Relaxed structures from a DFT study of the etch step (*Si)SiHF2 → *SiH + SiF2(g) (SiF2 leaving) on Si(111), with one H on each top Si atom

They can include metastable forms and reference structures, such as a clean host or a free molecule. Learned potentials proposed many of the starting structures, and made any amorphous part.

A slab (F2H18Si55), relaxed in r2SCAN+rVV10 with the first 27 atoms held:
75
Lattice="11.531 0 0 -5.7655 9.9861 0 0 0 25" pbc="T T F"
H 1.922 1.11 6
H 5.765 1.11 6
H 9.609 1.11 6
H 0 4.438 6
H 3.844 4.438 6
H 7.687 4.438 6
H -1.922 7.767 6
H 1.922 7.767 6
H 5.766 7.767 6
Si 1.922 1.11 7.496
Si 5.765 1.11 7.496
Si 9.609 1.11 7.496
Si 0 4.438 7.496
Si 3.844 4.438 7.496
Si 7.687 4.438 7.496
Si -1.922 7.767 7.496
Si 1.922 7.767 7.496
Si 5.766 7.767 7.496
Si 0 0 8.28
Si 3.844 0 8.28
Si 7.687 0 8.28
Si -1.922 3.329 8.28
Si 1.922 3.329 8.28
Si 5.766 3.329 8.28
Si -3.844 6.657 8.28
Si 0 6.657 8.28
Si 3.844 6.657 8.28
Si 3.844 -0.001 10.628
Si 7.689 0.001 10.63
Si 11.53 -0.001 10.63
Si -1.922 3.328 10.63
Si 1.922 3.328 10.63
Si 5.767 3.329 10.631
Si -3.842 6.658 10.628
Si -0.001 6.659 10.627
Si 3.845 6.658 10.631
Si 0 2.219 11.417
Si 3.845 2.217 11.413
Si 7.688 2.219 11.421
Si -1.921 5.547 11.415
Si 1.921 5.549 11.412
Si 5.769 5.549 11.417
Si -3.843 8.877 11.415
Si 0.002 8.877 11.414
Si 3.844 8.876 11.421
Si -0.001 2.217 13.769
Si 3.846 2.209 13.765
Si 7.688 2.22 13.774
Si -1.924 5.549 13.765
Si 1.914 5.553 13.763
Si 5.774 5.553 13.769
Si -3.843 8.873 13.765
Si 0.001 8.876 13.764
Si 3.845 8.875 13.774
Si 1.921 1.106 14.529
Si 5.77 1.105 14.537
Si 9.61 1.108 14.536
Si -0.004 4.436 14.529
Si 3.842 4.437 14.506
Si 7.691 4.437 14.539
Si -1.919 7.767 14.529
Si 1.921 7.769 14.536
Si 5.769 7.77 14.539
H 1.922 1.105 16.025
H 5.765 1.096 16.031
H 9.614 1.108 16.032
H -0.002 4.439 16.025
H 7.703 4.445 16.032
H -1.919 7.767 16.025
H 1.911 7.767 16.029
H 5.783 7.776 16.032
Si 3.855 4.46 16.838
F 3.92 5.969 17.344
F 5.178 3.746 17.364
H 2.706 3.818 17.515

A slab (F2H18Si55), relaxed in r2SCAN+rVV10 with the first 27 atoms held:
75
Lattice="11.531 0 0 -5.7655 9.9861 0 0 0 25" pbc="T T F"
H 1.922 1.11 6
H 5.765 1.11 6
H 9.609 1.11 6
H 0 4.438 6
H 3.844 4.438 6
H 7.687 4.438 6
H -1.922 7.767 6
H 1.922 7.767 6
H 5.766 7.767 6
Si 1.922 1.11 7.496
Si 5.765 1.11 7.496
Si 9.609 1.11 7.496
Si 0 4.438 7.496
Si 3.844 4.438 7.496
Si 7.687 4.438 7.496
Si -1.922 7.767 7.496
Si 1.922 7.767 7.496
Si 5.766 7.767 7.496
Si 0 0 8.28
Si 3.844 0 8.28
Si 7.687 0 8.28
Si -1.922 3.329 8.28
Si 1.922 3.329 8.28
Si 5.766 3.329 8.28
Si -3.844 6.657 8.28
Si 0 6.657 8.28
Si 3.844 6.657 8.28
Si 0.001 0 10.629
Si 3.845 -0.001 10.63
Si 7.687 -0.001 10.629
Si -1.921 3.328 10.629
Si 1.923 3.328 10.631
Si 5.766 3.327 10.63
Si -3.842 6.659 10.628
Si -0.001 6.657 10.629
Si 3.843 6.658 10.629
Si 0.001 2.219 11.416
Si 3.845 2.217 11.419
Si 7.689 2.218 11.416
Si -1.922 5.547 11.417
Si 1.921 5.548 11.417
Si 5.768 5.549 11.409
Si -3.843 8.877 11.417
Si 0.001 8.875 11.416
Si 3.844 8.877 11.415
Si 0.001 2.219 13.767
Si 3.847 2.21 13.772
Si 7.688 2.216 13.766
Si -1.921 5.548 13.769
Si 1.915 5.551 13.769
Si 5.771 5.55 13.758
Si -3.84 8.878 13.77
Si 0 8.875 13.767
Si 3.843 8.877 13.766
Si 1.921 1.11 14.537
Si 5.772 1.104 14.537
Si 9.612 1.109 14.531
Si -0.002 4.435 14.537
Si 3.846 4.439 14.515
Si 7.688 4.434 14.528
Si -1.92 7.766 14.533
Si 1.923 7.768 14.533
Si 5.766 7.769 14.527
H 1.919 1.114 16.032
H 5.781 1.098 16.03
H 9.611 1.109 16.026
H -0.008 4.432 16.03
H 7.677 4.433 16.025
H -1.919 7.766 16.028
H 1.928 7.768 16.028
H 5.762 7.765 16.022
Si 3.884 4.474 16.858
F 4.107 3 17.417
F 2.474 4.96 17.416
H 4.919 5.336 17.471

A slab (F2H18Si55), relaxed in r2SCAN+rVV10 with the first 27 atoms held:
75
Lattice="11.531 0 0 -5.7655 9.9861 0 0 0 25" pbc="T T F"
H 1.922 1.11 6
H 5.765 1.11 6
H 9.609 1.11 6
H 0 4.438 6
H 3.844 4.438 6
H 7.687 4.438 6
H -1.922 7.767 6
H 1.922 7.767 6
H 5.766 7.767 6
Si 1.922 1.11 7.496
Si 5.765 1.11 7.496
Si 9.609 1.11 7.496
Si 0 4.438 7.496
Si 3.844 4.438 7.496
Si 7.687 4.438 7.496
Si -1.922 7.767 7.496
Si 1.922 7.767 7.496
Si 5.766 7.767 7.496
Si 0 0 8.28
Si 3.844 0 8.28
Si 7.687 0 8.28
Si -1.922 3.329 8.28
Si 1.922 3.329 8.28
Si 5.766 3.329 8.28
Si -3.844 6.657 8.28
Si 0 6.657 8.28
Si 3.844 6.657 8.28
Si -0.001 0 10.63
Si 7.689 -0.001 10.63
Si -1.921 3.328 10.63
Si 1.921 3.329 10.63
Si 5.766 3.328 10.63
Si -3.842 6.658 10.628
Si -0.001 6.658 10.629
Si 3.843 6.658 10.63
Si -1.922 9.984 10.628
Si 0.001 2.219 11.421
Si 3.844 2.216 11.412
Si 7.689 2.218 11.417
Si -1.922 5.547 11.415
Si 1.921 5.549 11.417
Si 5.768 5.549 11.412
Si -3.843 8.876 11.414
Si 0.001 8.876 11.415
Si 3.845 8.876 11.421
Si 0.001 2.219 13.773
Si 3.844 2.209 13.763
Si 7.69 2.217 13.768
Si -1.919 5.549 13.765
Si 1.915 5.552 13.769
Si 5.774 5.553 13.763
Si -3.842 8.876 13.764
Si 0.001 8.873 13.765
Si 3.845 8.875 13.774
Si 1.921 1.106 14.535
Si 5.769 1.106 14.529
Si 9.611 1.108 14.536
Si -0.002 4.437 14.539
Si 3.847 4.436 14.506
Si 7.692 4.436 14.528
Si -1.921 7.767 14.529
Si 1.922 7.769 14.539
Si 5.769 7.769 14.536
H 1.929 1.1 16.029
H 5.766 1.105 16.024
H 9.608 1.111 16.03
H -0.011 4.445 16.032
H 7.69 4.439 16.024
H -1.921 7.767 16.024
H 1.911 7.771 16.032
H 5.78 7.766 16.03
Si 3.847 4.437 16.839
F 2.507 3.757 17.368
F 3.832 5.939 17.367
H 4.979 3.75 17.5
